Relaxed structures: Fm-3m Ag(100) on Fm-3m Pt(100)

9 cells of Ag(100) on 10 of Pt(100), with [01-1] along [01-2]; the film is strained by +1.6% and +1.6% in the plane and −2.3% along its normal. The learned potential PET-MAD placed the film on the substrate, for up to three pairs of terminations. DFT then relaxed up to 6 Å on each side of the interface, with the rest of the substrate held and the rest of the film rigid, and the same atoms of each slab alone.

The interface (Ag54Pt60), relaxed in r2SCAN+rVV10:
114
Lattice="2.7828 8.3482 0 -8.3482 2.7828 0 0 0 35.84" pbc="T T F"
Pt -4.173 1.393 6.927
Pt -1.391 1.393 6.927
Pt -6.956 4.176 6.927
Pt -4.173 4.176 6.927
Pt -1.391 4.176 6.927
Pt 1.392 4.176 6.927
Pt -4.173 6.959 6.927
Pt -1.391 6.959 6.927
Pt 1.392 6.959 6.927
Pt -4.173 9.742 6.927
Pt 0 0 8.839
Pt -5.566 2.783 8.839
Pt -2.783 2.783 8.839
Pt 0 2.783 8.839
Pt -5.566 5.565 8.839
Pt -2.783 5.565 8.839
Pt 0 5.565 8.839
Pt -5.566 8.348 8.839
Pt -2.783 8.348 8.839
Pt 0 8.348 8.839
Pt -4.175 1.391 10.8
Pt -1.392 1.391 10.8
Pt -6.958 4.174 10.8
Pt -4.175 4.174 10.8
Pt -1.392 4.174 10.8
Pt 1.39 4.174 10.8
Pt -4.175 6.957 10.8
Pt -1.392 6.957 10.8
Pt 1.39 6.957 10.8
Pt -4.175 9.74 10.8
Pt -8.339 2.78 12.739
Pt -5.565 2.783 12.746
Pt -2.792 2.785 12.739
Pt 0.003 2.792 12.739
Pt -5.559 5.58 12.745
Pt -2.796 5.572 12.746
Pt 0.001 5.566 12.746
Pt -5.55 8.342 12.745
Pt -2.788 8.334 12.745
Pt -0.002 8.339 12.739
Pt -1.39 1.391 14.667
Pt -6.939 4.209 14.68
Pt -4.192 4.207 14.708
Pt -1.423 4.19 14.681
Pt -1.421 6.936 14.709
Pt 1.428 6.941 14.68
Pt -6.921 6.978 14.708
Pt -4.151 9.707 14.708
Pt -1.405 9.706 14.681
Pt -4.171 6.957 14.785
Pt -2.839 2.71 16.604
Pt -5.562 2.783 16.616
Pt -0.068 2.842 16.602
Pt -8.285 2.855 16.601
Pt 0.004 5.565 16.616
Pt 0.077 8.288 16.603
Pt -2.821 5.485 16.758
Pt -5.641 5.61 16.757
Pt -2.697 8.306 16.759
Pt -5.516 8.43 16.758
Ag -1.644 3.66 18.79
Ag -4.523 4.052 18.788
Ag -7.458 4.432 18.786
Ag 1.276 4.531 18.788
Ag -1.263 6.597 18.791
Ag -4.168 6.958 18.812
Ag 1.66 7.468 18.79
Ag -0.866 9.477 18.794
Ag -3.805 9.862 18.793
Ag -1.38 1.395 20.676
Ag -3.026 5.208 20.824
Ag -5.918 5.816 20.824
Ag -2.417 8.1 20.825
Ag -5.309 8.709 20.824
Ag -4.165 2.474 21.029
Ag -6.952 3.096 21.03
Ag -0.303 4.179 21.029
Ag 0.319 6.966 21.029
Ag -4.167 6.959 22.833
Ag 0.484 2.26 22.878
Ag -2.247 3.262 22.878
Ag -5.061 4.211 22.948
Ag 1.433 5.072 22.949
Ag -1.418 6.066 22.948
Ag 2.264 7.875 22.88
Ag -0.468 8.88 22.88
Ag -3.272 9.708 22.948
Ag -1.384 1.395 24.908
Ag -4.167 2.322 24.908
Ag -6.949 3.25 24.908
Ag -0.456 4.178 24.908
Ag -3.239 5.105 24.908
Ag -6.022 6.033 24.908
Ag 0.471 6.96 24.908
Ag -2.311 7.888 24.908
Ag -5.094 8.816 24.908
Ag 0.469 2.321 26.914
Ag -2.314 3.248 26.914
Ag -5.097 4.176 26.914
Ag 1.396 5.104 26.914
Ag -1.387 6.031 26.914
Ag -4.169 6.959 26.914
Ag 2.324 7.886 26.914
Ag -0.459 8.814 26.914
Ag -3.242 9.742 26.914
Ag -1.387 1.395 28.871
Ag -4.17 2.322 28.871
Ag -6.953 3.25 28.871
Ag -0.46 4.178 28.871
Ag -3.242 5.105 28.871
Ag -6.025 6.033 28.871
Ag 0.468 6.96 28.871
Ag -2.315 7.888 28.871
Ag -5.098 8.816 28.871

The strained slab of Fm-3m Ag(100) alone (Ag54), relaxed in r2SCAN+rVV10:
54
Lattice="2.7828 8.3482 0 -8.3482 2.7828 0 0 0 23.04" pbc="T T F"
Ag 0.473 2.322 6.545
Ag -2.31 3.25 6.545
Ag -5.092 4.178 6.545
Ag 1.401 5.105 6.545
Ag -1.382 6.033 6.545
Ag -4.165 6.96 6.545
Ag 2.328 7.888 6.545
Ag -0.454 8.816 6.545
Ag -3.237 9.743 6.545
Ag -1.382 1.394 8.492
Ag -4.165 2.322 8.492
Ag -6.947 3.25 8.492
Ag -0.454 4.177 8.492
Ag -3.237 5.105 8.492
Ag -6.02 6.032 8.492
Ag 0.473 6.96 8.492
Ag -2.309 7.888 8.492
Ag -5.092 8.815 8.492
Ag 0.474 2.322 10.493
Ag -2.309 3.249 10.493
Ag -5.092 4.177 10.493
Ag 1.401 5.105 10.493
Ag -1.381 6.032 10.493
Ag -4.164 6.96 10.493
Ag 2.329 7.887 10.493
Ag -0.454 8.815 10.493
Ag -3.237 9.742 10.493
Ag -1.381 1.394 12.518
Ag -4.163 2.321 12.518
Ag -6.946 3.249 12.518
Ag -0.453 4.177 12.518
Ag -3.236 5.104 12.518
Ag -6.018 6.032 12.518
Ag 0.475 6.959 12.518
Ag -2.308 7.887 12.518
Ag -5.091 8.815 12.518
Ag 0.472 2.32 14.524
Ag -2.311 3.248 14.524
Ag -5.094 4.175 14.524
Ag 1.399 5.103 14.524
Ag -1.383 6.03 14.524
Ag -4.166 6.958 14.524
Ag 2.327 7.885 14.524
Ag -0.456 8.813 14.524
Ag -3.239 9.741 14.524
Ag -1.384 1.394 16.481
Ag -4.167 2.322 16.481
Ag -6.95 3.249 16.481
Ag -0.456 4.177 16.481
Ag -3.239 5.104 16.481
Ag -6.022 6.032 16.481
Ag 0.471 6.96 16.481
Ag -2.312 7.887 16.481
Ag -5.094 8.815 16.481
